Relaxed structures: Fm-3m Al(110) on P42/nmc Nb4O5(100)

3 cells of Al(110) on 1 of Nb4O5(100), with [1-1-2] along [001]; the film is strained by −1.5% and −3.5% in the plane and +2.7% along its normal. The learned potential PET-MAD placed the film on the substrate, for up to three pairs of terminations. DFT then relaxed up to 6 Å on each side of the interface, with the rest of the substrate held and the rest of the film rigid, and the same atoms of each slab alone.

The interface (Al27Nb16O20), relaxed in r2SCAN+rVV10:
63
Lattice="4.8001 0 0 0 6.6448 0 0 0 38.4" pbc="T T F"
O 4.723 1.556 6.657
O 4.726 5.09 6.652
Nb 3.835 3.324 6.983
O 2.402 1.931 7.125
O 2.403 4.71 7.13
Nb 3.421 0 7.255
Nb 1.032 1.339 8.474
Nb 1.031 5.304 8.473
O 0.034 3.32 8.6
Nb 3.414 0.003 9.868
O 2.407 1.884 9.95
O 2.407 4.763 9.952
O 0.012 1.435 10.411
O 0.011 5.211 10.409
Nb 3.792 3.323 10.547
O 2.4 0 11.845
Nb 1.415 1.964 11.845
Nb 1.415 4.681 11.845
Nb 3.816 3.322 13.203
O 0 1.418 13.263
O 0 5.227 13.263
O 2.402 4.743 13.737
Nb 3.381 0.008 13.787
O 2.395 1.91 13.752
Nb 1.01 1.337 15.187
O 4.72 3.311 15.248
Nb 1.004 5.292 15.159
Nb 3.406 6.622 16.487
O 2.449 4.713 16.551
O 2.401 1.887 16.655
O 0.021 1.376 17.097
Nb 3.863 3.277 17.132
O 0.041 5.206 17.056
Nb 1.484 4.642 18.452
O 2.63 6.644 18.491
Nb 1.343 2.007 18.624
Al 3.692 0.871 19.64
Al 3.929 3.591 19.844
Al 1.152 6.444 20.483
Al 1.701 3.965 21.254
Al 0.219 1.865 21.809
Al 3.463 6.178 21.874
Al 2.607 1.897 23.144
Al 4.233 4.028 23.126
Al 1.071 6.228 23.198
Al 1.854 4.064 24.638
Al 0.237 1.849 24.658
Al 3.444 6.289 24.671
Al 2.646 1.855 26.133
Al 4.246 4.07 26.133
Al 1.046 6.285 26.133
Al 0.245 1.855 27.597
Al 1.845 4.07 27.597
Al 3.445 6.285 27.597
Al 2.646 1.853 29.013
Al 4.246 4.068 29.013
Al 1.046 6.283 29.013
Al 0.243 1.849 30.489
Al 1.843 4.064 30.489
Al 3.443 6.279 30.489
Al 2.641 1.849 31.877
Al 4.241 4.064 31.877
Al 1.041 6.279 31.877

The strained slab of Fm-3m Al(110) alone (Al27), relaxed in r2SCAN+rVV10:
27
Lattice="4.8001 0 0 0 6.6448 0 0 0 25.6" pbc="T T F"
Al 2.687 1.868 7.053
Al 4.287 4.082 7.053
Al 1.087 6.297 7.053
Al 0.288 1.868 8.422
Al 1.888 4.083 8.422
Al 3.488 6.298 8.422
Al 2.689 1.869 9.896
Al 4.289 4.084 9.896
Al 1.089 6.299 9.896
Al 0.289 1.87 11.323
Al 1.89 4.085 11.323
Al 3.49 6.3 11.323
Al 2.69 1.871 12.798
Al 4.29 4.086 12.798
Al 1.09 6.301 12.798
Al 0.289 1.871 14.261
Al 1.889 4.086 14.261
Al 3.489 6.301 14.261
Al 2.69 1.869 15.678
Al 4.29 4.084 15.678
Al 1.09 6.299 15.678
Al 0.287 1.865 17.153
Al 1.887 4.08 17.153
Al 3.487 6.295 17.153
Al 2.685 1.865 18.542
Al 4.285 4.08 18.542
Al 1.085 6.295 18.542

The interface (Al27Nb16O20), relaxed in r2SCAN+rVV10:
63
Lattice="4.8001 0 0 0 6.6448 0 0 0 40.32" pbc="T T F"
O 2.177 1.612 7.261
O 2.191 5.024 7.275
Nb 3.131 0.002 7.556
Nb 1.038 1.439 8.855
O 0.215 3.322 8.855
Nb 1.039 5.188 8.857
Nb 3.4 0.005 10.215
O 2.393 1.901 10.274
O 2.397 4.748 10.274
O 4.785 1.419 10.8
Nb 3.862 3.323 10.814
O 4.784 5.228 10.8
Nb 1.419 1.958 12.186
Nb 1.419 4.686 12.186
O 2.395 6.644 12.183
Nb 3.816 3.322 13.536
O 0 1.418 13.595
O 0 5.227 13.595
Nb 3.385 0 14.142
O 2.4 1.905 14.083
O 2.4 4.74 14.083
Nb 0.977 1.358 15.483
O 4.799 3.332 15.506
Nb 0.985 5.291 15.501
Nb 3.36 0.01 16.88
O 2.391 1.923 16.895
O 2.381 4.754 16.944
O 0.004 1.443 17.357
Nb 3.801 3.334 17.439
O 4.787 5.233 17.395
O 2.208 0.004 18.765
Nb 1.429 1.908 18.806
Nb 1.347 4.768 18.879
O 4.755 1.331 20.019
Nb 3.904 3.23 20.078
O 4.651 5.199 20.138
Al 3.404 5.621 21.402
Al 1.697 3.425 21.585
Al 0.2 1.108 21.759
Al 2.588 1.13 22.894
Al 4.14 3.377 22.987
Al 0.976 5.584 23.13
Al 1.774 3.312 24.497
Al 3.334 5.562 24.493
Al 0.124 1.155 24.56
Al 2.529 1.113 25.978
Al 4.127 3.349 25.961
Al 0.939 5.532 25.974
Al 0.123 1.108 27.464
Al 1.723 3.323 27.464
Al 3.323 5.538 27.464
Al 2.522 1.108 28.927
Al 4.122 3.323 28.927
Al 0.922 5.538 28.927
Al 0.123 1.106 30.344
Al 1.723 3.321 30.344
Al 3.323 5.536 30.344
Al 2.52 1.102 31.82
Al 4.12 3.317 31.82
Al 0.92 5.532 31.82
Al 0.118 1.102 33.208
Al 1.718 3.317 33.208
Al 3.318 5.532 33.208

The interface (Al27Nb16O20), relaxed in r2SCAN+rVV10:
63
Lattice="4.8001 0 0 0 6.6448 0 0 0 40.32" pbc="T T F"
O 1.48 6.622 7.119
Nb 1.55 1.698 8.08
Nb 1.548 4.892 8.075
Nb 3.911 3.324 9.168
O 0.017 1.414 9.317
O 0.021 5.229 9.319
O 2.476 1.943 9.897
O 2.473 4.702 9.893
Nb 3.358 0 9.96
O 4.688 3.321 11.144
Nb 0.989 1.362 11.256
Nb 0.989 5.282 11.258
Nb 3.377 0.002 12.594
O 2.398 1.902 12.659
O 2.4 4.745 12.661
O 0 1.418 13.134
O 0 5.227 13.134
Nb 3.816 3.322 13.193
O 2.4 0 14.551
Nb 1.415 1.964 14.551
Nb 1.415 4.681 14.551
Nb 3.805 3.327 15.879
O 4.792 1.436 15.979
O 4.788 5.231 15.959
O 2.397 1.904 16.444
Nb 3.371 0.008 16.526
O 2.395 4.747 16.454
Nb 0.969 5.332 17.844
Nb 1.004 1.355 17.879
O 4.715 3.331 17.963
Nb 3.359 0.019 19.172
O 2.455 1.942 19.189
O 2.334 4.734 19.293
Nb 3.748 3.292 19.726
O 4.783 5.207 19.739
O 0.044 1.423 19.782
Al 1.332 4.735 20.918
Al 0.147 1.647 21.579
Al 2.96 6.456 22.017
Al 3.867 3.95 22.615
Al 2.188 2.002 23.223
Al 0.552 6.209 23.211
Al 4.544 1.938 24.593
Al 1.351 4.103 24.624
Al 2.946 6.301 24.672
Al 2.137 1.892 26.108
Al 3.752 4.105 26.08
Al 0.528 6.328 26.104
Al 4.538 1.897 27.604
Al 1.338 4.111 27.604
Al 2.938 6.326 27.604
Al 2.137 1.896 29.067
Al 3.737 4.111 29.067
Al 0.537 6.326 29.067
Al 4.538 1.894 30.484
Al 1.338 4.109 30.484
Al 2.938 6.324 30.484
Al 2.135 1.89 31.96
Al 3.735 4.105 31.96
Al 0.535 6.32 31.96
Al 4.533 1.89 33.348
Al 1.333 4.105 33.348
Al 2.933 6.32 33.348
